Relaxed structures: amorphous Ge27Sn15Se58

A learned potential made each cell by melting and quenching, and DFT then relaxed it at 0 K.

A cell of the glass, with its volume free (27 Ge, 58 Se and 15 Sn atoms), relaxed in r2SCAN+rVV10:
100
Lattice="14.1826 0 0 0 14.1826 0 0 0 14.1826" pbc="T T T"
Sn 8.7 5.517 0.352
Se 10.753 8.064 0.419
Se 7.001 8.328 0.662
Se 0.007 5.165 0.802
Se 13.746 0.111 0.88
Se 4.35 0.733 0.854
Ge 10.554 2.227 0.902
Se 8.033 2.791 0.886
Ge 10.866 10.416 0.897
Sn 13.693 8.433 1.054
Sn 2.265 2.573 1.285
Sn 4.696 9.519 1.451
Se 8.779 11.363 1.578
Se 3.792 4.767 1.759
Se 2.083 11.914 2.11
Ge 1.773 5.844 2.22
Se 12.692 10.654 2.31
Se 11.104 4.187 2.543
Se 2.098 8.184 2.508
Ge 3.656 13.646 2.711
Sn 13.669 3.221 2.831
Ge 0.517 13.578 2.931
Se 10.698 0.675 3.006
Ge 7.847 3.236 3.251
Se 5.65 12.779 3.603
Se 7.645 5.538 3.724
Se 9.923 8.32 3.654
Se 5.677 2.338 3.842
Ge 8.687 10.354 3.771
Sn 12.985 7.137 3.874
Ge 8.531 13.804 3.872
Se 2.162 0.798 4.028
Ge 10.105 2.65 4.289
Se 0.727 5.232 4.336
Se 6.539 9.358 4.365
Se 13.119 12.921 4.564
Se 9.573 11.937 5.207
Se 14.152 9.148 5.254
Sn 4.775 5.312 5.402
Sn 2.471 8.071 5.404
Ge 5.266 11.152 5.355
Se 3 10.7 5.549
Se 11.707 6.06 5.95
Ge 8.568 4.838 6.01
Ge 10.121 7.805 5.954
Ge 6.35 1.891 6.059
Se 13.676 2.449 6.079
Se 8.414 0.773 6.186
Ge 13.615 0.157 6.463
Se 2.828 3.895 6.728
Se 4.42 0.681 6.804
Sn 11.019 2.557 6.962
Se 8.136 7.088 6.978
Sn 13.161 10.771 7.125
Se 6.472 3.985 7.218
Se 10.6 9.623 7.403
Se 6.539 11.592 7.356
Se 1.226 13.275 7.533
Se 11.476 13.955 7.508
Se 4.741 7.095 7.64
Ge 3.034 5.625 8.242
Se 0.835 6.611 8.164
Ge 5.479 13.467 8.387
Ge 11.481 7.755 8.992
Sn 2.061 0.861 9.363
Se 6.84 0.933 9.497
Se 9.914 4.443 9.488
Se 13.212 9.458 9.765
Se 8.813 11.78 9.812
Se 3.746 12.802 9.867
Sn 7.665 6.481 9.977
Ge 0.886 7.953 10.098
Se 2.861 9.244 10.073
Sn 11.831 12.946 10.096
Se 13.61 3.629 10.172
Se 3.499 4.861 10.438
Ge 11.761 5.492 10.794
Se 9.805 8.194 10.865
Se 6.28 8.812 10.882
Ge 8.25 13.79 10.873
Se 0.027 14.118 11.148
Ge 1.324 4.604 11.302
Se 10.314 0.75 11.353
Ge 9.166 3.173 11.484
Se 0.512 6.712 12.148
Sn 8.302 10.462 12.168
Ge 13.515 2.047 12.317
Ge 11.844 8.736 12.382
Ge 2.85 9.76 12.396
Ge 4.641 13.636 12.375
Se 6.707 5.361 12.524
Se 1.813 2.69 12.645
Se 11.252 11.181 12.847
Se 10.845 4.319 12.95
Ge 5.956 7.604 12.872
Se 7.191 13.394 12.934
Se 0.701 10.437 13.084
Se 4.639 11.176 13.093
Se 3.616 7.769 13.584
Sn 1.547 13.045 13.607

A cell of the glass, with its volume free (27 Ge, 58 Se and 15 Sn atoms), relaxed in r2SCAN+rVV10:
100
Lattice="14.2044 0 0 0 14.2044 0 0 0 14.2044" pbc="T T T"
Se 9.164 13.27 0.067
Se 5.832 11.102 0.244
Ge 0.217 4.895 0.33
Sn 11.87 13.698 0.402
Se 8.736 2.774 0.571
Se 2.885 8.691 1.018
Se 2.45 4.612 1.281
Ge 4.101 10.621 1.737
Sn 8.131 11.103 1.75
Sn 5.718 1.482 1.799
Se 11.284 9.267 1.751
Se 2.617 12.47 1.788
Ge 12.71 4.154 1.959
Ge 13.253 7.969 2.048
Ge 10.463 2.996 2.187
Sn 9.829 6.926 2.425
Se 7.21 8.359 2.544
Se 11.004 0.802 2.764
Ge 1.947 3.366 3.231
Sn 3.984 7.392 3.207
Se 6.802 13.44 3.191
Se 13.938 2.548 3.298
Se 3.267 1.293 3.397
Se 12.575 6.087 3.406
Se 13.798 12.996 3.372
Ge 7.385 4.776 3.537
Ge 0.521 9.185 3.627
Ge 1.518 11.461 3.63
Se 4.369 10.031 3.976
Se 9.647 3.932 4.232
Se 10.001 11.853 4.338
Sn 8.988 0.175 4.785
Se 1.706 7.514 4.752
Ge 7.705 8.314 4.833
Se 6.561 2.706 4.969
Ge 12.237 12.032 4.968
Se 10.045 8.176 5.081
Se 2.778 4.25 5.32
Se 13.017 9.773 5.29
Ge 4.216 2.357 5.369
Sn 5.554 12.339 5.645
Sn 0.576 0.171 5.698
Se 7.093 6.134 5.676
Se 2.086 12.007 5.902
Ge 9.695 6.051 6.432
Se 6.718 9.74 6.421
Se 12.478 13.504 6.785
Se 12.828 3.127 6.929
Se 4.138 0.721 7.086
Se 12.791 7.039 7.055
Sn 1.063 9.595 7.213
Se 7.651 13.299 7.26
Ge 7.333 3.37 7.381
Ge 6.48 1.061 7.877
Se 10.93 10.379 7.982
Se 5.105 4.207 8.168
Ge 13.309 5.047 8.288
Se 3.443 7.855 8.348
Se 9.192 7.179 8.671
Ge 11.363 8.159 8.661
Se 10.02 1.202 8.843
Se 1.368 4.945 8.84
Sn 8.217 9.889 8.797
Se 5.254 11.27 8.942
Ge 11.962 2.453 9.066
Se 0.28 10.921 9.475
Ge 4.62 9.199 9.842
Sn 11.97 12.321 9.764
Se 13.885 1.279 10.011
Se 11.695 4.628 9.979
Se 6.189 0.992 10.304
Ge 5.051 3.129 10.308
Sn 1.77 7.118 10.274
Se 6.514 7.896 10.624
Se 8.866 12.571 10.577
Se 12.259 7.802 10.773
Se 2.754 13.387 10.794
Se 8.527 4.353 11.182
Ge 0.099 9.24 11.265
Sn 8.983 1.154 11.38
Se 2.977 2.953 11.413
Ge 4.851 12.193 11.352
Sn 5.919 5.381 11.495
Se 3.418 10.001 11.742
Se 3.378 6.266 12.206
Ge 13.747 1.996 12.276
Se 0.004 4.358 12.271
Ge 3.036 0.811 12.444
Se 11.983 11.308 12.452
Ge 9.63 11.67 12.58
Se 11.571 1.794 13.11
Se 8.742 9.559 13.236
Sn 5.015 8.372 13.315
Ge 11.131 8.692 13.329
Ge 8.691 4.804 13.469
Se 4.817 0.117 13.842
Se 1.004 0.883 13.768
Se 10.655 6.008 13.903
Se 6.51 5.592 14.044
Se 14.124 7.245 14.167

A cell of the glass, with its volume free (27 Ge, 58 Se and 15 Sn atoms), relaxed in r2SCAN+rVV10:
100
Lattice="14.1053 0 0 0 14.1053 0 0 0 14.1053" pbc="T T T"
Sn 11.717 5.989 0.089
Se 1.77 10.735 0.344
Sn 5.986 2.803 0.403
Sn 6.806 8.05 0.73
Se 12.821 8.463 0.924
Sn 9.467 13.067 1.042
Se 9.4 7.235 1.528
Sn 1.331 8.401 1.513
Ge 3.132 5.015 1.618
Se 0.789 3.886 1.736
Sn 13.73 12.839 1.798
Ge 1.741 1.703 1.914
Se 6.189 5.418 2.003
Ge 3.471 11.041 1.982
Se 5.477 12.335 2.014
Se 7.443 0.698 2.205
Se 11.42 0.359 2.472
Se 4.048 8.836 2.536
Se 4.022 1.904 2.658
Ge 8.389 5.529 2.793
Se 9.867 3.662 3.01
Sn 11.306 8.947 3.377
Se 9.441 11.497 3.485
Ge 4.247 13.73 3.515
Se 13.419 10.85 3.687
Se 2.363 12.28 3.711
Se 0.589 0.887 3.811
Ge 8.37 1.999 3.878
Ge 2.744 6.079 3.987
Se 0.871 7.634 3.969
Sn 13.678 3.458 4.287
Ge 11 13.173 4.475
Se 12.127 6.528 4.785
Se 6.505 3.108 4.861
Se 8.103 6.697 4.996
Ge 3.338 9.117 5.024
Se 5.583 10.44 5.249
Ge 7.805 12.49 5.164
Se 2.082 4.128 5.375
Se 4.371 6.917 5.489
Se 9.301 0.607 5.605
Se 4.95 0.079 5.755
Sn 13.509 12.521 5.861
Ge 10.295 6.276 6.149
Ge 7.541 4.674 6.282
Ge 10.506 9.619 6.279
Ge 4.537 11.994 6.681
Se 9.755 4.084 6.932
Se 12.864 10.1 7.106
Se 9.008 11.378 7.205
Se 1.822 1.243 7.279
Se 2.382 11.439 7.374
Se 12.127 0.756 7.555
Ge 1.422 4.995 7.572
Se 1.147 7.311 7.715
Sn 6.95 9.509 7.721
Se 13.328 4.11 7.877
Se 10.032 7.821 7.933
Se 6.009 5.045 7.975
Ge 6.246 2.569 8.358
Ge 13.98 1.889 8.456
Ge 3.599 2.184 8.691
Se 5.817 11.915 8.711
Sn 10.277 0.532 9.513
Se 2.713 4.351 9.463
Se 4.097 8.491 9.46
Ge 12.916 10.471 9.478
Sn 3.382 11.26 9.946
Se 0.035 12.408 9.995
Ge 1.899 7.172 10.087
Se 10.744 11.092 10.236
Ge 12.298 6.659 10.299
Se 3.295 0.439 10.434
Se 10.698 3.231 10.393
Se 7.827 9.074 10.437
Se 0.18 1.622 10.828
Se 6.424 3.005 10.757
Se 13.874 8.726 10.854
Sn 6.599 0.315 11.011
Sn 8.029 5.441 11.025
Ge 12.056 13.149 11.088
Ge 5.658 8.577 11.283
Ge 12.804 3.257 11.653
Se 13.793 5.357 11.984
Se 10.504 7.101 12.013
Ge 7.647 11.144 11.955
Se 8.996 0.404 12.465
Se 5.936 6.575 12.536
Ge 9.865 2.555 12.633
Ge 3.428 1.266 12.693
Se 5.286 10.45 12.659
Sn 11.357 9.865 12.856
Se 3.59 3.527 13.045
Se 5.396 0.158 13.417
Se 12.136 12.616 13.445
Se 8.516 4.254 13.479
Se 11.978 2.45 13.741
Se 8.793 10.169 13.93
Se 1.54 0.382 14.023
Se 2.349 6.66 14.095

A cell of the glass, with its volume free (27 Ge, 58 Se and 15 Sn atoms), relaxed in r2SCAN+rVV10:
100
Lattice="14.1924 0 0 0 14.1924 0 0 0 14.1924" pbc="T T T"
Ge 4.811 6.482 0.009
Se 6.104 4.445 0.22
Se 6.455 8.224 0.205
Se 6.638 12.154 0.521
Se 12.332 13.346 0.596
Ge 5.874 0.158 0.835
Ge 9.169 12.438 0.814
Se 9.446 2.983 0.94
Se 13.295 7.337 0.977
Se 2.148 4.244 1.348
Ge 7.763 1.51 1.841
Se 14.161 10.449 1.932
Sn 2.924 6.79 1.968
Se 3.953 10.207 2.03
Se 12.559 4.063 2.285
Se 4.171 0.235 2.482
Ge 6.612 4.903 2.49
Ge 0.565 12.797 2.471
Sn 11.589 1.079 2.607
Se 8.596 6.227 2.651
Se 8.988 13.942 2.873
Ge 0.548 3.965 3.067
Ge 4.165 12.176 3.309
Sn 7.041 8.469 3.438
Se 6.934 2.835 3.635
Se 4.937 6.076 3.708
Sn 1.851 9.508 3.695
Se 0.941 1.711 3.94
Se 12.555 12.824 3.862
Se 9.402 10.144 4.103
Se 6.218 11.98 4.511
Se 1.081 5.702 4.62
Se 11.768 7.238 4.646
Se 2.155 12.174 4.588
Sn 9.369 5.442 5.34
Se 11.635 2.123 5.669
Sn 3.023 3.963 5.693
Ge 13.042 5.322 5.944
Ge 14.002 1.753 6.04
Se 7.703 7.441 6.113
Ge 12.859 12.357 6.127
Ge 8.903 9.466 6.218
Se 4.107 9.064 6.269
Se 8.175 0.898 6.381
Se 13.981 10.271 6.373
Ge 5.315 11.005 6.468
Se 6.7 4.41 6.639
Ge 12.366 8.462 6.557
Ge 10.405 0.67 7.117
Se 10.697 12.51 7.11
Se 4.432 13.025 7.344
Se 0.231 13.903 7.255
Se 0.824 3.326 7.428
Se 3.395 5.756 7.709
Se 13.595 6.901 7.804
Se 7.249 10.416 7.832
Ge 7.354 2.563 7.912
Se 10.613 9.353 7.883
Se 10.413 4.915 8.433
Ge 5.854 6.186 8.412
Sn 2.43 8.646 8.641
Se 5.321 1.765 8.808
Sn 8.144 12.584 9.308
Se 10.713 1.183 9.427
Ge 9.283 3.124 9.391
Ge 3.74 12.471 9.522
Sn 3.174 3.789 9.611
Sn 14.024 1.122 9.807
Se 1.96 11.054 9.896
Sn 10.697 7.065 10.142
Se 2.719 0.374 10.268
Se 4.575 8.41 10.473
Se 5.522 4.73 10.642
Se 9.784 11.066 10.65
Se 5.683 12.169 10.894
Sn 6.645 0.712 11.03
Se 8.097 7.444 11.017
Se 13.242 13.133 11.119
Ge 1.318 8.08 11.26
Se 13.122 8.8 11.486
Se 8.473 3.407 11.642
Se 1.949 5.618 11.618
Ge 4.243 6.422 11.77
Ge 8.245 9.795 12.028
Se 12.083 2.421 12.473
Se 11.208 5.659 12.539
Ge 2.739 0.084 12.668
Sn 4.608 10.107 12.928
Ge 13.175 0.344 12.984
Ge 9.815 1.96 13.017
Se 8.908 14.01 12.98
Se 4.793 1.346 13.136
Se 1.033 1.605 13.325
Ge 11.965 7.767 13.323
Ge 8.523 6.782 13.482
Se 2.164 8.749 13.47
Sn 0.446 10.892 13.452
Se 9.939 8.989 13.904
Se 2.85 12.333 13.903
Sn 13.713 4.903 14.048

A cell of the glass, with its volume free (27 Ge, 58 Se and 15 Sn atoms), relaxed in r2SCAN+rVV10:
100
Lattice="14.1611 0 0 0 14.1611 0 0 0 14.1611" pbc="T T T"
Sn 10.396 4.34 0.199
Se 1.682 10.27 0.223
Sn 5.551 4.854 0.314
Ge 1.243 12.648 0.488
Sn 11.041 7.867 0.604
Sn 13.031 1.309 0.677
Se 7.381 6.838 0.708
Ge 9.069 0.969 0.801
Se 1.602 2.797 0.754
Ge 3.532 1.488 0.91
Se 13.301 6.482 1.188
Se 7.199 13.779 1.368
Se 3.281 13.366 1.505
Se 4 6.888 1.633
Ge 11.682 11.763 1.758
Se 13.84 13.058 2.23
Ge 6.092 7.658 2.505
Se 10.18 2.013 2.592
Se 4.911 2.466 2.612
Ge 1.06 9.304 2.581
Se 5.839 10.001 2.683
Se 13.231 3.272 3.136
Ge 1.535 3.714 3.161
Ge 12.536 5.506 3.22
Ge 1.968 6.822 3.204
Se 12.866 9.639 3.23
Sn 8.423 3.912 3.585
Se 10.25 5.951 3.577
Se 9.364 9.529 3.723
Se 2.114 11.098 3.885
Se 11.195 13.158 3.997
Se 6.865 6.514 4.439
Se 1.581 1.641 4.54
Ge 3.899 1.606 4.609
Ge 7.08 9.907 4.75
Se 4.731 13.556 4.842
Ge 13.271 11.608 4.864
Ge 9.887 11.498 4.987
Se 13.778 6.441 5.092
Se 3.201 7.519 5.284
Se 7.716 12.158 5.584
Sn 10.801 8.101 5.743
Ge 2.51 9.711 5.731
Se 4.917 3.092 6.152
Se 12.259 3.018 6.366
Se 8.5 3.718 6.418
Sn 6.174 8.021 6.556
Se 11.442 10.795 6.629
Sn 6.903 1.285 7.038
Ge 13.233 5.113 7.014
Se 4.303 10.603 7.024
Ge 3.819 12.939 6.953
Se 1.484 13.429 7.011
Se 0.55 9.644 7.178
Se 8.696 8.221 7.547
Ge 10.283 2.734 7.627
Ge 12.571 14.092 7.672
Se 1.201 4.522 7.94
Se 10.082 0.378 7.974
Se 12.057 6.611 8.404
Sn 9.087 10.792 8.5
Ge 0.893 11.651 8.517
Se 5.015 13.843 8.729
Sn 3.995 2.362 8.766
Se 4.541 5.66 8.95
Ge 7.048 4.903 9.238
Se 6.617 2.454 9.542
Se 12.975 12.295 9.455
Sn 2.558 8.581 9.583
Se 13.227 1.392 9.738
Se 6.625 10.151 9.784
Ge 0.203 3.57 9.879
Se 10.039 3.706 9.85
Se 10.827 9.336 10.079
Se 2.466 11.226 10.214
Ge 1.208 0.316 10.628
Sn 12.179 5.109 10.617
Sn 8.546 8.103 10.91
Ge 4.751 6.175 11.229
Se 1.791 2.67 11.344
Se 0.554 7.896 11.424
Sn 10.553 1.397 11.536
Se 7.632 13.562 11.572
Se 6.859 5.318 11.817
Ge 6.904 11.272 11.817
Se 4.325 8.467 11.859
Sn 10.594 11.332 11.895
Ge 0.161 10.284 12.128
Se 10.633 6.409 12.359
Se 3.145 5.221 12.664
Se 12.301 3.149 12.829
Se 0.088 13.712 12.859
Se 4.706 1.528 12.988
Se 8.482 10.013 13.104
Se 4.985 11.712 13.15
Se 8.494 2.561 13.269
Ge 2.369 7.561 13.269
Ge 6.116 13.788 13.4
Se 12.244 10.048 13.635
Se 10.78 13.752 14.061

A cell of the glass, with its volume free (27 Ge, 58 Se and 15 Sn atoms), relaxed in r2SCAN+rVV10:
100
Lattice="14.2976 0 0 0 14.2976 0 0 0 14.2976" pbc="T T T"
Se 11.424 1.737 0.141
Se 8.004 1.965 0.111
Se 5.223 13.583 0.317
Ge 13.529 0.724 0.476
Se 5.064 9.917 0.506
Se 13.419 12.669 0.487
Se 1.108 4.29 0.88
Se 9.548 4.996 0.914
Sn 7.668 6.961 0.931
Se 1.47 8.693 1.043
Ge 6.389 3.546 1.187
Se 12.835 7.053 1.183
Ge 11.222 12.294 1.311
Ge 3.804 1.146 1.355
Ge 7.224 0.17 1.691
Ge 3.694 8.574 1.845
Se 4.227 6.196 1.89
Se 2.234 12.283 1.905
Se 11.473 10.136 2.039
Ge 4.762 11.817 2.2
Se 14.161 1.503 2.684
Ge 2.119 5.221 2.73
Se 5.648 1.827 2.951
Se 10.639 13.771 3.15
Sn 1.093 10.241 3.337
Se 7.868 11.104 3.376
Se 9.487 7.734 3.73
Sn 11.574 3.758 3.769
Sn 1.947 14.186 3.825
Se 8.774 3.757 3.974
Se 3.705 9.342 4.069
Ge 12.693 0.21 4.172
Se 2.767 3.451 4.217
Ge 12.063 7.282 4.219
Se 0.848 6.484 4.311
Sn 10.457 11.025 4.466
Sn 6.868 8.914 4.665
Sn 5.599 4.954 5.143
Ge 9.12 5.849 5.15
Se 14.088 12.9 5.076
Sn 6.711 12.731 5.228
Ge 8.618 1.808 5.666
Se 11.857 1.818 5.656
Se 12.913 9.157 5.672
Ge 1.972 5.011 5.87
Se 11.338 5.475 5.981
Se 6.149 2.462 6.347
Se 9.128 13.038 6.538
Se 7.432 6.265 6.692
Se 3.811 5.941 6.931
Se 6.346 10.571 6.98
Se 0.249 4.152 7.244
Se 9.411 8.976 7.428
Se 3.242 13.238 7.387
Ge 11.77 9.014 7.719
Se 2.892 9.353 7.766
Ge 8.52 11.149 7.834
Se 9.373 2.628 7.926
Se 3.584 2.664 8.129
Ge 7.119 2.395 8.542
Se 12.458 7.1 8.891
Ge 3.097 11.427 8.895
Se 6.455 0.109 8.999
Ge 4.075 0.503 8.988
Ge 1.432 3.076 9.039
Se 12.377 10.905 9.022
Sn 10.496 13.922 9.32
Se 0.116 1.107 9.41
Se 5.577 7.074 9.472
Ge 4.06 8.774 9.793
Ge 0.185 9.211 10.008
Se 8.729 6.309 10.081
Se 8.793 11.748 10.125
Se 1.139 11.687 10.166
Se 4.886 10.952 10.408
Se 6.38 3.533 10.53
Sn 10.755 7.818 10.836
Se 1.179 4.373 10.997
Se 3.506 0.203 11.229
Se 9.351 1.279 11.238
Ge 11.068 10.691 11.193
Ge 7.092 7.82 11.294
Ge 1.043 14.064 11.425
Sn 13.316 2.708 11.522
Se 2.467 8.153 11.454
Se 12.222 13.414 11.5
Ge 8.354 4.6 11.971
Sn 6.537 1.13 12.087
Se 11.837 5.781 12.181
Se 13.579 9.487 12.384
Sn 1.951 10.444 12.845
Ge 10.581 0.106 12.87
Se 6.418 5.944 12.96
Sn 14.226 6.877 13.207
Se 0.835 1.709 13.349
Sn 3.134 5.175 13.51
Se 9.45 8.399 13.694
Se 4.537 2.801 13.845
Se 9.431 12.661 14.037
Ge 10.896 6.627 14.269
